Relaxed structures from a DFT study of interstitial H in amorphous In-Zn oxide (In:Zn = 1:1)

They can include metastable forms and reference structures, such as a clean host or a free molecule. Learned potentials proposed many of the starting structures, and made any amorphous part.

A periodic cell (HIn36O90Zn36, charge -1), relaxed in HSE06:
163
Lattice="12.7836 0 0 0 12.7836 0 0 0 12.7836" pbc="T T T"
O 8.175 5.281 0.195
O 5.304 7.046 0.21
O 2.141 3.736 0.298
In 10.349 5.572 0.348
Zn 8.651 0.825 0.498
Zn 0.985 2.223 0.538
Zn 5.959 2.5 0.548
In 7.57 7.262 0.477
O 9.698 7.661 0.508
In 4.33 12.302 0.518
O 10.713 1.03 0.581
Zn 5.403 9.219 0.611
Zn 1.505 10.316 0.759
O 12.172 6.369 0.882
O 7.879 2.645 1.038
O 2.49 6.618 1.029
O 10.704 10.4 1.123
In 11.601 8.395 1.236
Zn 10.723 2.842 1.334
In 8.572 10.498 1.43
In 1.038 5.127 1.466
In 11.861 12.353 1.545
O 5.383 4.114 1.605
O 7.131 9.03 1.561
O 12.547 3.402 1.695
O 2.782 11.386 1.816
O 0.742 0.854 2
O 4.125 8.728 1.975
O 8.581 12.488 2.007
O 3.879 1.248 2.061
O 5.617 11.622 2.128
In 7.743 4.447 2.157
O 9.97 4.447 2.227
Zn 4.967 6.832 2.232
O 0.615 9.239 2.17
O 6.953 6.492 2.535
In 2.264 7.909 2.712
In 3.92 3.216 2.789
In 2.392 0.218 3.158
O 2.042 3.867 3.154
In 4.267 10.411 3.204
O 0.856 6.402 3.318
In 5.726 0.474 3.379
In 0.258 2.452 3.518
Zn 7.096 8.264 3.497
O 11.081 8.346 3.469
O 11.503 11.723 3.467
Zn 12.27 9.972 3.739
O 8.615 10.169 3.667
O 10.967 1.877 3.836
In 9.434 12.202 3.817
O 3.852 6.704 3.862
O 5.43 2.404 4.002
O 8.171 4.026 4.162
In 10.254 3.823 4.329
In 11.883 6.716 4.423
O 2.846 9.26 4.379
O 5.694 9.366 4.426
O 4.041 12.258 4.372
O 7.328 12.655 4.584
O 1.412 1.186 4.735
Zn 9.631 8.845 4.705
O 12.478 4.114 4.852
In 1.554 5.166 4.879
Zn 7.036 10.694 4.855
Zn 6.698 3.219 5.167
Zn 8.071 5.812 5.172
O 10.196 5.837 5.192
Zn 4.418 5.591 5.319
O 7.97 7.784 5.281
Zn 4.334 8.222 5.286
O 6.2 5.108 5.524
Zn 1.869 10.253 5.641
Zn 10.991 1.154 5.682
O 3.144 4.252 5.693
O 12.751 9.905 5.651
O 9.815 12.364 5.816
O 0.406 6.667 6.027
Zn 4.108 12.657 6.275
O 10.383 2.931 6.374
O 10.089 9.327 6.528
Zn 11.269 11.038 6.617
O 2.344 11.801 6.637
In 7.881 0.076 6.691
O 7.255 2.223 6.737
O 7.421 10.733 6.748
Zn 12.114 3.757 6.843
In 1.334 0.882 6.876
O 4.708 7.098 6.893
Zn 0.426 8.395 6.919
O 12.127 0.243 6.973
O 8.32 5.028 7.178
Zn 10.052 6.056 7.187
In 8.099 8.836 7.234
O 5.783 12.743 7.197
O 3.472 1.504 7.378
O 2.287 8.975 7.429
O 0.901 2.886 7.539
In 6.259 5.551 7.542
Zn 5.572 1.878 7.725
In 2.9 3.636 7.671
In 8.865 3.032 7.822
O 5.038 3.915 8.075
O 2.306 5.644 8.056
O 9.162 0.907 8.247
O 11.479 5.104 8.155
O 9.263 7.432 8.325
H 11.492 10.665 8.281
Zn 2.357 10.774 8.266
Zn 6.023 11.125 8.361
In 3.273 7.434 8.457
Zn 10.721 9.002 8.49
Zn 11.178 0.6 8.611
O 12.455 8.034 8.741
In 0.467 6.021 8.915
O 6.775 9.273 8.883
O 1.419 0.551 9.139
O 4.106 11.382 9.068
In 3.493 0.733 9.54
O 6.593 6.041 9.481
O 11.425 2.275 9.602
Zn 0.678 2.45 9.634
Zn 8.553 6.042 9.623
O 5.375 1.633 9.708
O 8.879 3.963 9.714
O 2.882 2.955 9.821
O 7.253 11.919 9.816
Zn 8.976 0.122 10.04
O 1.432 10.604 9.958
In 4.886 3.725 10.132
Zn 6.09 7.801 10.06
In 11.018 4.265 10.164
O 4.201 8.274 10.178
O 9.833 9.573 10.193
O 0.374 4.452 10.325
O 1.761 7.119 10.286
O 10.913 12.486 10.486
In 0.649 8.809 10.586
In 7.791 10.081 10.655
In 3.604 10.347 10.84
Zn 6.499 0.575 10.924
O 10.161 6.093 10.891
In 0.981 12.43 11.021
Zn 2.114 4.216 11.25
O 3.833 5.272 11.227
Zn 10.071 7.958 11.278
O 8.344 1.357 11.407
O 7.508 8.155 11.38
Zn 11.24 1.498 11.493
O 3.067 12.456 11.495
O 0.443 1.571 11.598
In 8.289 3.456 11.736
O 6.181 3.726 11.697
In 10.8 10.781 11.753
In 3.207 7.224 11.933
O 11.852 8.867 11.864
O 2.307 9.203 12.132
O 10.435 3.594 12.162
O 5.162 10.591 12.155
O 8.704 11.131 12.212
O 5.712 0.816 12.62
O 0.078 11.463 12.642
Zn 5.148 5.114 12.697

A periodic cell (In36O90Zn36), relaxed in r2SCAN:
162
Lattice="12.7836 0 0 0 12.7836 0 0 0 12.7836" pbc="T T T"
O 8.193 5.289 0.208
O 5.349 7.052 0.226
O 2.168 3.737 0.295
In 10.361 5.587 0.367
Zn 8.647 0.816 0.467
Zn 1.004 2.23 0.534
In 7.574 7.269 0.501
In 4.359 12.316 0.511
O 10.723 1.021 0.574
Zn 5.946 2.5 0.565
O 9.702 7.69 0.556
Zn 5.43 9.274 0.641
Zn 1.531 10.339 0.762
O 12.187 6.384 0.911
O 7.885 2.633 1.035
O 2.504 6.625 1.026
O 10.738 10.432 1.158
Zn 10.718 2.837 1.317
In 11.615 8.413 1.258
In 1.053 5.126 1.473
In 8.605 10.505 1.471
O 5.411 4.124 1.633
O 7.149 9.045 1.594
In 11.894 12.354 1.563
O 12.545 3.394 1.684
O 2.811 11.391 1.812
O 0.772 0.865 1.996
O 4.155 8.735 1.972
O 8.542 12.52 1.993
O 3.924 1.266 2.063
O 5.654 11.611 2.113
In 7.735 4.436 2.168
O 9.981 4.431 2.236
O 0.637 9.261 2.176
Zn 5.012 6.854 2.258
O 6.989 6.507 2.591
In 2.287 7.915 2.714
In 3.933 3.243 2.841
In 2.416 0.227 3.169
O 2.026 3.87 3.155
In 4.3 10.419 3.218
In 5.758 0.503 3.349
O 0.87 6.418 3.332
In 0.254 2.449 3.517
Zn 7.151 8.279 3.531
O 11.1 8.388 3.54
O 11.546 11.745 3.523
Zn 12.32 9.986 3.725
O 8.688 10.23 3.714
In 9.463 12.342 3.785
O 10.946 1.817 3.865
O 3.866 6.713 3.86
O 5.428 2.417 4.056
O 8.169 4.009 4.173
In 10.247 3.796 4.331
In 11.874 6.686 4.417
O 2.873 9.258 4.388
O 5.736 9.367 4.444
O 4.068 12.27 4.372
O 7.346 12.69 4.58
O 1.39 1.175 4.757
O 12.465 4.13 4.842
Zn 9.701 8.945 4.804
Zn 7.069 10.73 4.829
In 1.572 5.177 4.895
Zn 8.083 5.848 5.124
Zn 6.699 3.248 5.198
O 10.171 5.826 5.188
Zn 4.432 5.599 5.313
O 8.074 7.845 5.316
Zn 4.364 8.231 5.302
O 6.228 5.165 5.49
Zn 1.912 10.267 5.635
Zn 11.019 1.167 5.748
O 3.183 4.225 5.657
O 12.776 9.938 5.666
O 9.811 12.405 5.803
O 0.386 6.657 6.062
Zn 11.279 11.115 6.344
Zn 4.131 12.676 6.265
O 10.416 2.925 6.402
O 2.372 11.803 6.639
In 7.878 0.097 6.698
O 7.27 2.23 6.741
O 10.19 9.484 6.724
O 7.414 10.753 6.74
Zn 12.131 3.793 6.839
In 1.339 0.864 6.894
O 4.746 7.121 6.9
Zn 0.452 8.404 6.898
O 12.115 0.089 7.023
O 8.314 4.99 7.153
Zn 10.015 5.994 7.173
O 5.785 12.762 7.212
In 8.076 8.88 7.267
O 3.484 1.509 7.374
O 2.305 8.978 7.415
O 0.89 2.88 7.526
In 6.287 5.581 7.533
Zn 5.58 1.905 7.715
In 2.915 3.632 7.655
In 8.872 3.029 7.853
O 5.059 3.93 8.036
O 2.329 5.652 8.003
O 11.476 5.133 8.152
O 9.191 0.907 8.252
O 9.179 7.373 8.295
Zn 2.38 10.769 8.266
Zn 6.015 11.144 8.362
In 3.303 7.443 8.468
Zn 11.193 0.657 8.618
Zn 10.636 8.718 8.562
O 12.456 8.097 8.724
In 0.489 6.043 8.873
O 6.751 9.289 8.913
O 1.425 0.582 9.132
O 4.116 11.396 9.062
In 3.517 0.763 9.548
O 6.566 6.006 9.521
O 11.437 2.301 9.607
Zn 0.7 2.479 9.644
O 5.409 1.672 9.702
O 8.884 3.991 9.735
Zn 8.525 6.042 9.704
O 2.903 2.982 9.814
O 7.269 11.944 9.798
O 1.396 10.622 9.923
Zn 9.01 0.102 10.035
In 4.933 3.788 10.112
Zn 6.118 7.788 10.093
O 9.854 9.613 10.129
In 11.034 4.303 10.176
O 1.785 7.145 10.242
O 4.241 8.283 10.204
O 0.401 4.476 10.309
O 10.966 12.48 10.454
In 0.652 8.822 10.612
In 7.764 10.108 10.681
In 3.64 10.357 10.839
Zn 6.527 0.608 10.901
O 10.167 6.142 10.894
In 0.977 12.442 11.008
Zn 2.134 4.229 11.249
O 3.843 5.295 11.235
Zn 9.986 8.007 11.323
O 7.637 8.109 11.345
O 8.388 1.356 11.387
Zn 11.246 1.521 11.496
O 3.085 12.452 11.497
O 0.453 1.594 11.594
O 6.18 3.734 11.726
In 8.292 3.459 11.752
In 10.828 10.793 11.757
In 3.235 7.244 11.939
O 11.829 8.86 11.872
O 2.319 9.227 12.13
O 5.262 10.587 12.11
O 10.458 3.604 12.164
O 8.735 11.123 12.223
O 5.766 0.815 12.613
O 0.1 11.46 12.642
Zn 5.136 5.115 12.727

A periodic cell (HIn36O90Zn36, charge +1), relaxed in r2SCAN:
163
Lattice="12.7836 0 0 0 12.7836 0 0 0 12.7836" pbc="T T T"
O 8.182 5.27 0.184
O 5.344 6.952 0.188
O 2.195 3.729 0.329
In 10.34 5.579 0.346
Zn 8.669 0.743 0.431
Zn 0.994 2.247 0.549
Zn 6.011 2.45 0.539
In 7.532 7.267 0.475
O 10.733 0.999 0.58
O 9.688 7.684 0.554
In 4.197 12.493 0.552
Zn 5.571 9.695 0.809
Zn 1.547 10.27 0.762
O 12.165 6.348 0.93
O 7.935 2.598 1.012
O 2.479 6.647 1.001
In 11.623 8.372 1.249
O 10.797 10.405 1.181
Zn 10.683 2.824 1.315
In 1.047 5.13 1.479
In 8.708 10.468 1.517
O 5.44 4.04 1.604
O 7.211 9.046 1.633
In 11.907 12.338 1.577
O 12.522 3.397 1.663
O 2.743 11.412 1.823
O 4.166 8.814 1.861
O 0.756 0.877 2.005
O 5.54 11.563 1.996
O 8.537 12.498 1.998
O 3.859 1.249 2.063
In 7.732 4.422 2.142
O 9.967 4.419 2.232
Zn 5.005 6.937 2.157
O 0.644 9.227 2.182
O 6.976 6.49 2.553
In 2.296 7.898 2.705
In 3.909 3.253 2.783
In 2.355 0.213 3.208
O 2.007 3.856 3.165
In 4.218 10.409 3.233
In 5.724 0.472 3.296
O 0.876 6.399 3.341
In 0.222 2.462 3.496
Zn 7.13 8.205 3.536
O 11.085 8.381 3.534
O 11.556 11.755 3.553
Zn 12.304 9.973 3.719
O 8.76 10.273 3.748
O 3.912 6.753 3.787
In 9.481 12.39 3.79
O 10.914 1.798 3.868
O 5.373 2.377 4.027
O 8.141 3.996 4.161
In 10.216 3.79 4.326
In 11.854 6.676 4.391
O 2.853 9.228 4.4
O 5.716 9.357 4.386
O 4.052 12.263 4.355
O 7.293 12.647 4.508
O 1.338 1.181 4.755
O 12.43 4.098 4.848
Zn 9.7 8.931 4.822
Zn 7.093 10.661 4.777
In 1.524 5.155 4.925
Zn 6.641 3.242 5.144
Zn 8.065 5.84 5.127
Zn 4.41 5.585 5.21
O 10.157 5.815 5.186
O 8.057 7.85 5.316
Zn 4.381 8.216 5.287
O 6.194 5.153 5.47
Zn 11.061 1.174 5.74
O 3.167 4.24 5.657
O 12.74 9.924 5.67
Zn 1.882 10.21 5.675
O 9.761 12.473 5.842
O 0.34 6.643 6.057
Zn 11.243 11.11 6.343
Zn 4.1 12.623 6.264
O 10.382 2.901 6.414
In 7.743 0.083 6.589
O 2.346 11.78 6.648
O 7.23 2.226 6.707
O 10.166 9.498 6.749
O 7.363 10.743 6.7
In 1.346 0.871 6.848
Zn 12.104 3.774 6.855
O 4.709 7.114 6.881
Zn 0.393 8.382 6.909
O 12.1 0.076 7.039
O 8.278 5.046 7.122
Zn 10.02 6.022 7.17
O 5.728 12.759 7.225
In 8.073 8.897 7.296
O 3.436 1.484 7.382
O 2.253 8.971 7.433
O 0.877 2.866 7.521
In 6.227 5.595 7.508
Zn 5.545 1.911 7.71
In 2.89 3.64 7.651
H 9.886 0.683 7.758
In 8.806 3.108 7.789
O 5.028 3.912 8.027
O 2.284 5.64 8.01
O 9.067 0.889 8.231
O 11.461 5.114 8.158
O 9.182 7.377 8.301
Zn 2.323 10.75 8.303
Zn 6.033 11.137 8.371
In 3.273 7.429 8.457
Zn 10.62 8.736 8.614
O 12.435 8.078 8.74
Zn 11.918 0.452 8.916
In 0.463 6.048 8.914
O 6.743 9.304 8.923
O 1.287 0.551 9.141
O 4.082 11.394 9.055
In 3.482 0.743 9.51
O 6.559 5.981 9.494
O 11.468 2.235 9.619
O 5.379 1.644 9.69
Zn 0.748 2.541 9.701
O 8.882 3.96 9.698
Zn 8.515 6.041 9.705
O 2.863 2.929 9.819
O 7.33 11.957 9.766
O 1.257 10.655 9.898
Zn 9.108 0.026 10.06
In 4.919 3.759 10.105
Zn 6.146 7.771 10.075
In 11.022 4.263 10.155
O 4.262 8.244 10.166
O 9.823 9.624 10.159
O 1.799 7.138 10.261
O 0.395 4.478 10.35
O 11.025 12.432 10.474
In 0.677 8.82 10.617
In 7.631 10.134 10.803
In 3.81 10.312 10.836
Zn 6.542 0.591 10.871
O 10.163 6.112 10.885
In 1.034 12.392 11.108
O 3.846 5.259 11.217
Zn 2.14 4.258 11.286
Zn 9.921 7.99 11.311
O 7.688 8.055 11.311
O 8.41 1.317 11.352
Zn 11.267 1.546 11.531
O 3.137 12.395 11.485
O 0.491 1.558 11.62
In 8.307 3.427 11.731
O 6.197 3.673 11.693
In 10.845 10.728 11.766
In 3.312 7.251 11.946
O 11.848 8.816 11.875
O 5.607 10.432 11.864
O 10.462 3.571 12.144
O 2.408 9.275 12.084
O 8.775 11.134 12.263
O 5.749 0.77 12.591
Zn 5.168 5.049 12.706
O 0.117 11.418 12.689

A periodic cell (HIn36O90Zn36, charge +1), relaxed in HSE06:
163
Lattice="12.7836 0 0 0 12.7836 0 0 0 12.7836" pbc="T T T"
O 8.179 5.276 0.18
O 5.344 6.962 0.178
O 2.184 3.739 0.34
In 10.334 5.583 0.336
Zn 8.692 0.779 0.465
Zn 6.029 2.467 0.521
In 7.534 7.273 0.465
O 9.696 7.675 0.549
O 10.746 1.015 0.59
Zn 0.991 2.248 0.563
In 4.147 12.527 0.576
Zn 5.588 9.726 0.828
Zn 1.546 10.269 0.753
O 12.157 6.34 0.92
O 7.937 2.618 1.011
O 2.466 6.667 0.983
In 11.637 8.359 1.231
O 10.816 10.384 1.173
Zn 10.709 2.847 1.316
In 1.046 5.141 1.47
In 8.743 10.446 1.492
O 5.434 4.048 1.586
O 7.235 9.054 1.613
In 11.894 12.342 1.577
O 12.54 3.412 1.681
O 2.718 11.425 1.84
O 4.161 8.83 1.857
O 0.736 0.877 2.025
O 5.494 11.588 2
O 8.589 12.461 1.988
O 3.814 1.249 2.086
In 7.749 4.44 2.134
Zn 5.013 6.954 2.149
O 9.968 4.435 2.227
O 0.653 9.207 2.168
O 6.982 6.504 2.535
In 3.912 3.252 2.744
In 2.304 7.891 2.701
In 2.327 0.214 3.224
O 2.031 3.852 3.172
In 4.195 10.411 3.23
In 5.675 0.461 3.33
O 0.882 6.39 3.322
In 0.23 2.475 3.505
Zn 7.158 8.223 3.523
O 11.095 8.366 3.536
O 11.533 11.74 3.536
Zn 12.308 9.96 3.706
O 8.744 10.238 3.741
O 3.915 6.754 3.782
In 9.46 12.32 3.796
O 10.941 1.847 3.867
O 5.379 2.384 3.989
O 8.148 4.016 4.149
In 10.221 3.805 4.321
In 11.871 6.672 4.381
O 2.849 9.233 4.396
O 5.71 9.36 4.36
O 4.021 12.256 4.367
O 7.268 12.632 4.495
O 1.322 1.176 4.765
Zn 9.71 8.916 4.827
Zn 7.082 10.648 4.788
O 12.445 4.106 4.852
In 1.526 5.152 4.9
Zn 6.648 3.241 5.122
Zn 8.066 5.838 5.149
Zn 4.409 5.596 5.226
O 10.178 5.814 5.178
O 8.06 7.852 5.324
Zn 4.387 8.215 5.266
O 6.19 5.142 5.489
Zn 11.044 1.187 5.723
O 3.146 4.278 5.693
O 12.75 9.92 5.66
Zn 1.891 10.2 5.7
O 9.745 12.491 5.822
O 0.364 6.65 6.016
Zn 11.263 11.12 6.342
Zn 4.075 12.614 6.287
O 10.38 2.915 6.415
In 7.727 0.088 6.568
O 7.217 2.224 6.705
O 10.174 9.517 6.747
O 7.383 10.749 6.701
O 2.324 11.783 6.675
In 1.336 0.874 6.855
Zn 12.112 3.78 6.856
O 4.696 7.105 6.874
Zn 0.403 8.365 6.906
O 12.087 0.089 7.04
O 8.28 5.042 7.131
Zn 10.037 6.007 7.165
O 5.725 12.747 7.22
In 8.096 8.908 7.295
O 3.426 1.486 7.393
O 0.882 2.858 7.526
In 6.215 5.573 7.514
O 2.25 8.975 7.457
H 9.859 0.654 7.741
Zn 5.535 1.9 7.722
In 2.878 3.647 7.663
In 8.802 3.103 7.772
O 5.014 3.908 8.058
O 2.28 5.641 8.063
O 9.052 0.881 8.216
O 11.483 5.115 8.171
O 9.204 7.384 8.274
Zn 2.286 10.754 8.34
Zn 6.05 11.145 8.384
In 3.273 7.428 8.451
Zn 10.64 8.733 8.606
O 12.45 8.055 8.739
Zn 11.918 0.445 8.926
O 6.774 9.313 8.916
In 0.468 6.045 8.96
O 4.059 11.383 9.075
O 1.293 0.549 9.152
In 3.463 0.732 9.507
O 6.585 6.011 9.46
O 11.479 2.233 9.636
O 5.349 1.619 9.7
Zn 0.747 2.536 9.714
O 8.896 3.936 9.684
Zn 8.532 6.032 9.667
O 2.853 2.921 9.827
O 7.324 11.951 9.794
O 1.123 10.678 9.871
Zn 9.091 0.047 10.068
In 4.887 3.719 10.121
Zn 6.16 7.783 10.063
In 11.021 4.253 10.154
O 4.263 8.235 10.151
O 9.846 9.61 10.158
O 1.795 7.149 10.289
O 0.385 4.476 10.37
O 11.006 12.433 10.48
In 0.683 8.828 10.61
In 7.66 10.125 10.799
Zn 6.523 0.58 10.901
O 10.162 6.099 10.875
In 3.867 10.304 10.851
In 1.04 12.38 11.119
O 3.852 5.252 11.214
Zn 2.141 4.262 11.296
Zn 9.923 7.979 11.311
O 7.698 8.058 11.312
O 8.385 1.321 11.374
Zn 11.285 1.529 11.537
O 3.132 12.369 11.496
O 0.506 1.537 11.634
In 8.315 3.431 11.722
O 6.212 3.679 11.662
In 10.862 10.718 11.753
In 3.312 7.253 11.936
O 11.868 8.82 11.874
O 5.65 10.398 11.854
O 10.453 3.583 12.144
O 2.425 9.303 12.05
O 8.807 11.099 12.252
O 5.684 0.792 12.597
Zn 5.198 5.063 12.682
O 0.111 11.431 12.699

A periodic cell (HIn36O90Zn36, charge +1), relaxed in r2SCAN:
163
Lattice="12.7836 0 0 0 12.7836 0 0 0 12.7836" pbc="T T T"
O 2.086 3.743 0.202
O 8.18 5.264 0.201
O 5.342 6.934 0.207
In 10.324 5.58 0.371
Zn 8.646 0.765 0.51
In 7.517 7.262 0.473
O 10.701 0.995 0.63
Zn 5.949 2.46 0.579
O 9.683 7.698 0.562
In 4.082 12.561 0.581
Zn 1.524 10.318 0.716
Zn 1.131 2.238 0.809
Zn 5.575 9.748 0.805
O 12.162 6.346 0.912
O 7.875 2.59 1.046
O 2.471 6.657 0.972
In 11.633 8.373 1.234
O 10.805 10.408 1.157
Zn 10.733 2.828 1.335
In 1.048 5.138 1.455
In 8.718 10.433 1.502
O 7.193 9.045 1.615
In 11.913 12.328 1.567
O 12.543 3.398 1.747
O 5.407 4.044 1.676
O 4.172 8.829 1.846
O 2.71 11.422 1.847
O 5.502 11.588 1.959
O 8.462 12.456 2.027
O 0.753 0.842 2.096
O 3.816 1.297 2.115
O 0.646 9.247 2.143
In 7.712 4.423 2.159
O 9.963 4.412 2.231
Zn 5.03 6.962 2.178
O 6.994 6.506 2.577
In 2.303 7.924 2.668
In 3.972 3.248 3.001
O 2.032 3.85 3.124
In 4.231 10.414 3.228
In 2.384 0.205 3.282
In 5.818 0.422 3.308
O 0.9 6.422 3.318
Zn 7.172 8.25 3.541
O 11.115 8.351 3.542
O 11.546 11.726 3.526
In 0.224 2.455 3.583
Zn 12.311 9.957 3.708
O 8.732 10.194 3.741
O 3.907 6.769 3.788
In 9.469 12.316 3.794
O 10.938 1.804 3.901
O 5.468 2.305 4.086
O 8.155 3.985 4.161
In 10.218 3.781 4.324
In 11.883 6.635 4.398
O 2.855 9.241 4.379
O 5.728 9.377 4.399
O 4.107 12.253 4.369
O 7.348 12.627 4.586
O 1.392 1.202 4.81
O 12.457 4.181 4.807
Zn 9.724 8.893 4.835
In 1.604 5.181 4.871
Zn 7.103 10.667 4.854
Zn 8.084 5.833 5.113
Zn 6.721 3.203 5.207
Zn 4.482 5.659 5.229
O 10.166 5.809 5.194
O 8.064 7.831 5.34
Zn 4.376 8.25 5.294
O 3.267 4.221 5.542
O 6.237 5.123 5.471
O 12.768 9.923 5.658
Zn 1.9 10.229 5.655
Zn 11.008 1.155 5.788
O 9.82 12.385 5.817
O 0.397 6.622 6.059
Zn 4.158 12.64 6.276
O 10.425 2.921 6.411
Zn 11.276 11.087 6.362
O 2.394 11.769 6.649
In 7.899 0.062 6.717
O 7.298 2.183 6.746
O 10.202 9.448 6.749
Zn 12.117 3.856 6.769
O 7.435 10.731 6.757
In 1.343 0.814 6.898
O 4.754 7.101 6.862
Zn 0.424 8.386 6.881
O 12.124 0.074 7.051
O 8.314 4.961 7.142
Zn 9.999 5.985 7.183
O 5.798 12.734 7.231
In 8.093 8.863 7.313
O 3.467 1.471 7.37
O 0.925 2.91 7.353
O 2.307 8.938 7.393
In 6.299 5.561 7.508
In 2.994 3.616 7.551
Zn 5.622 1.861 7.746
In 8.877 3.016 7.857
O 5.097 3.882 8.001
O 2.347 5.606 7.953
O 11.475 5.11 8.152
O 9.228 0.897 8.28
O 9.175 7.338 8.33
Zn 2.397 10.7 8.28
In 3.313 7.403 8.443
Zn 6.037 11.12 8.375
Zn 10.633 8.703 8.607
Zn 11.21 0.647 8.654
O 12.452 8.057 8.701
In 0.501 6.038 8.817
O 6.736 9.271 8.922
O 4.093 11.406 9.072
O 1.375 0.697 9.198
Zn 0.71 2.636 9.301
In 3.5 0.783 9.547
O 6.534 5.938 9.513
O 5.4 1.66 9.718
O 11.542 2.276 9.677
O 8.894 3.962 9.747
O 2.898 2.997 9.754
Zn 8.503 6.035 9.757
O 1.207 10.624 9.79
O 7.277 11.938 9.801
Zn 9.008 0.048 10.044
In 4.964 3.808 10.088
Zn 6.133 7.745 10.075
O 9.824 9.611 10.138
In 11.031 4.296 10.181
O 0.419 4.433 10.246
O 1.804 7.108 10.218
O 4.257 8.247 10.161
O 11.014 12.487 10.495
In 0.677 8.795 10.578
In 7.624 10.095 10.793
Zn 6.509 0.568 10.925
O 10.178 6.114 10.921
In 3.807 10.339 10.852
In 0.9 12.362 10.925
Zn 2.162 4.301 11.172
O 3.863 5.282 11.218
O 7.702 7.999 11.288
Zn 9.935 7.997 11.32
O 8.397 1.303 11.419
H 0.722 2.243 11.375
Zn 11.116 1.516 11.534
O 3.035 12.388 11.492
O 6.172 3.682 11.733
In 10.825 10.743 11.736
In 8.283 3.421 11.765
O 5.625 10.388 11.829
O 0.411 1.486 11.889
In 3.324 7.266 11.936
O 11.857 8.832 11.855
O 2.382 9.285 12.05
O 10.464 3.546 12.161
O 8.759 11.085 12.257
O 5.638 0.803 12.59
O 0.108 11.47 12.627
Zn 5.106 5.027 12.764

A periodic cell (HIn36O90Zn36, charge +1), relaxed in HSE06:
163
Lattice="12.7836 0 0 0 12.7836 0 0 0 12.7836" pbc="T T T"
O 2.059 3.752 0.212
O 8.174 5.274 0.194
O 5.343 6.95 0.2
In 10.318 5.59 0.357
Zn 8.682 0.796 0.522
In 7.522 7.272 0.468
O 10.739 1.019 0.615
Zn 5.99 2.473 0.555
O 9.69 7.692 0.558
In 4.064 12.571 0.598
Zn 1.526 10.31 0.717
Zn 1.097 2.249 0.827
Zn 5.585 9.759 0.821
O 12.154 6.343 0.898
O 7.899 2.615 1.041
O 2.464 6.67 0.964
O 10.819 10.39 1.144
In 11.643 8.365 1.214
Zn 10.747 2.855 1.332
In 1.042 5.152 1.449
In 8.747 10.418 1.476
O 5.418 4.052 1.643
O 7.216 9.056 1.599
In 11.894 12.327 1.563
O 12.549 3.419 1.777
O 4.169 8.84 1.852
O 2.697 11.431 1.858
O 5.475 11.611 1.98
O 8.546 12.429 2.004
O 0.723 0.841 2.112
O 3.767 1.29 2.116
In 7.734 4.444 2.149
O 0.651 9.224 2.134
O 9.963 4.436 2.226
Zn 5.036 6.972 2.175
O 7 6.522 2.56
In 2.309 7.914 2.668
In 3.974 3.243 2.914
O 2.057 3.846 3.131
In 4.212 10.416 3.228
In 2.354 0.208 3.283
O 0.901 6.41 3.3
In 5.761 0.414 3.353
Zn 7.196 8.27 3.532
O 11.118 8.339 3.544
O 11.522 11.71 3.506
In 0.225 2.462 3.597
Zn 12.312 9.944 3.698
O 8.715 10.164 3.737
O 3.912 6.768 3.79
In 9.447 12.252 3.8
O 10.953 1.852 3.902
O 5.457 2.322 4.035
O 8.157 4.007 4.149
In 10.218 3.799 4.319
In 11.894 6.636 4.388
O 2.851 9.244 4.373
O 5.72 9.382 4.383
O 4.068 12.25 4.378
O 7.326 12.615 4.569
O 1.369 1.186 4.815
O 12.47 4.181 4.815
In 1.597 5.177 4.849
Zn 9.729 8.879 4.841
Zn 7.09 10.656 4.869
Zn 8.078 5.831 5.143
Zn 6.716 3.202 5.176
Zn 4.469 5.651 5.244
O 10.183 5.809 5.184
Zn 4.38 8.242 5.277
O 8.064 7.834 5.353
O 6.226 5.111 5.494
O 3.225 4.261 5.6
O 12.771 9.923 5.651
Zn 1.903 10.219 5.672
Zn 10.987 1.17 5.77
O 9.802 12.403 5.8
O 0.412 6.633 6.017
Zn 4.126 12.635 6.296
O 10.414 2.937 6.411
Zn 11.285 11.103 6.358
In 7.885 0.07 6.7
O 7.276 2.186 6.738
O 10.207 9.469 6.749
O 2.369 11.771 6.672
Zn 12.119 3.856 6.773
O 7.452 10.74 6.761
In 1.326 0.814 6.904
O 4.737 7.092 6.862
Zn 0.431 8.371 6.878
O 12.105 0.095 7.048
O 8.309 4.968 7.154
Zn 10.014 5.975 7.176
O 5.789 12.728 7.22
In 8.115 8.877 7.318
O 3.45 1.476 7.384
O 0.92 2.895 7.371
O 2.306 8.934 7.406
In 6.277 5.537 7.519
In 2.967 3.625 7.577
Zn 5.604 1.855 7.751
In 8.863 3.016 7.837
O 5.068 3.879 8.044
O 2.333 5.609 8.014
O 11.492 5.114 8.159
O 9.204 0.904 8.269
O 9.202 7.351 8.303
Zn 2.376 10.692 8.301
In 3.309 7.4 8.439
Zn 6.051 11.131 8.385
Zn 10.654 8.708 8.601
Zn 11.188 0.647 8.662
O 12.47 8.043 8.705
In 0.497 6.042 8.865
O 6.765 9.285 8.919
O 4.079 11.388 9.085
O 1.375 0.67 9.215
Zn 0.7 2.629 9.318
In 3.481 0.754 9.533
O 6.569 5.979 9.479
O 5.359 1.63 9.723
O 11.546 2.276 9.687
O 8.912 3.942 9.731
Zn 8.524 6.021 9.706
O 2.863 2.976 9.779
O 1.152 10.615 9.784
O 7.268 11.939 9.823
Zn 8.989 0.076 10.052
In 4.909 3.748 10.113
Zn 6.149 7.762 10.065
O 4.256 8.234 10.15
O 9.841 9.604 10.135
In 11.03 4.292 10.18
O 0.402 4.441 10.262
O 1.799 7.11 10.258
O 10.983 12.49 10.498
In 0.684 8.791 10.587
In 7.64 10.1 10.793
Zn 6.489 0.565 10.948
O 10.173 6.107 10.908
In 3.844 10.323 10.863
In 0.937 12.326 10.944
Zn 2.144 4.325 11.188
O 3.867 5.27 11.218
O 7.701 8.026 11.303
Zn 9.922 7.992 11.316
O 8.361 1.315 11.431
H 0.936 2.145 11.385
Zn 11.183 1.513 11.528
O 3.05 12.358 11.502
O 6.193 3.682 11.694
In 10.835 10.737 11.719
In 8.299 3.428 11.751
O 5.642 10.375 11.835
O 0.484 1.458 11.882
In 3.325 7.261 11.932
O 11.868 8.837 11.85
O 2.401 9.295 12.037
O 10.461 3.568 12.16
O 8.784 11.064 12.245
O 5.597 0.82 12.601
O 0.1 11.471 12.633
Zn 5.163 5.049 12.725
